Relaxed surfaces of TlTi6N4O4 (P21/m)

Miller indices refer to the conventional cell with roughly a = 5.2 Å, b = 6.0 Å, c = 11.6 Å, beta = 89.0°. A slab's termination, or an adsorbate's site, needn't be the most stable one. Unless it was free, the lattice is the bulk crystal's, which may come from another functional.

A (001) slab (8 N, 8 O, 12 Ti and 2 Tl atoms), relaxed in RPBE:
30
Lattice="5.2334 0 0 0 6.0484 0 0 0 26.5703" pbc="T T F"
Tl 3.546 4.536 7.787
O 0.034 1.512 9.819
O 2.665 3.055 9.767
O 0.002 4.536 9.773
O 2.665 6.017 9.767
Ti 1.785 1.512 10.776
Ti 4.406 0.019 10.861
Ti 4.406 3.005 10.861
Ti 1.749 4.536 10.856
N 0.914 0.004 12.031
N 3.506 1.512 12.031
N 0.914 3.02 12.031
N 3.519 4.536 12.039
Ti 2.649 0 13.285
Ti 0.038 1.512 13.261
Ti 2.649 3.024 13.285
Ti 0.027 4.536 13.309
N 1.78 1.512 14.531
N 4.384 3.028 14.54
N 1.793 4.536 14.54
N 4.384 6.045 14.54
Ti 3.549 1.512 15.714
Ti 0.892 3.044 15.709
Ti 0.892 6.029 15.709
Ti 3.514 4.536 15.795
O 2.633 0.031 16.803
O 0.063 1.512 16.797
O 2.633 2.993 16.803
O 0.031 4.536 16.751
Tl 1.752 1.512 18.783

A (001) slab with CO added as an adsorbate (1 C, 16 N, 17 O, 24 Ti and 4 Tl atoms), relaxed in RPBE with the first 34 atoms held:
62
Lattice="5.2334 6.0484 0 -5.2334 6.0484 0 0 0 26.5703" pbc="T T F"
Tl -1.687 4.536 6.537
Tl 3.546 4.536 6.537
O -2.568 3.055 8.517
O 0.002 4.536 8.523
O -2.568 6.017 8.517
O 2.665 6.017 8.517
O -2.568 9.104 8.517
O 0.002 10.585 8.523
O 0.034 1.512 8.569
O 0.034 7.56 8.569
Ti -3.449 7.56 9.526
Ti 1.785 7.56 9.526
Ti -0.827 3.005 9.611
Ti -3.484 4.536 9.606
Ti 1.749 4.536 9.606
Ti -0.827 6.068 9.611
Ti 4.406 6.068 9.611
Ti -0.827 9.053 9.611
N 0.914 3.02 10.781
N -1.715 4.536 10.789
N 3.519 4.536 10.789
N -4.319 6.052 10.781
N 0.914 6.052 10.781
N -1.728 7.56 10.781
N 3.506 7.56 10.781
N 0.914 9.069 10.781
Ti 0.038 1.512 12.011
Ti -2.584 3.024 12.035
Ti -2.584 6.048 12.035
Ti 2.649 6.048 12.035
Ti 0.038 7.56 12.011
Ti -2.584 9.073 12.035
Ti 0.027 4.536 12.059
Ti 0.027 10.585 12.059
N -0.848 3.028 13.29
N -3.441 4.536 13.288
N 1.793 4.536 13.287
N -0.848 6.045 13.29
N 4.385 6.045 13.29
N -3.452 7.56 13.282
N 1.781 7.561 13.282
N -0.848 9.076 13.29
Ti 0.896 3.046 14.462
Ti -1.717 4.536 14.542
Ti 3.517 4.536 14.542
Ti -4.337 6.027 14.462
Ti 0.896 6.027 14.462
Ti -1.679 7.56 14.47
Ti 3.555 7.561 14.47
Ti 0.897 9.094 14.462
O 0.063 1.513 15.549
O 0.032 4.536 15.504
O 0.063 7.56 15.549
O 0.032 10.585 15.503
O -2.599 6.081 15.554
O 2.634 6.08 15.553
O -2.6 9.041 15.553
O 2.634 9.04 15.554
Tl -3.477 7.563 17.539
Tl 1.756 7.558 17.539
O -1.489 4.536 19.842
C -0.348 4.536 19.812
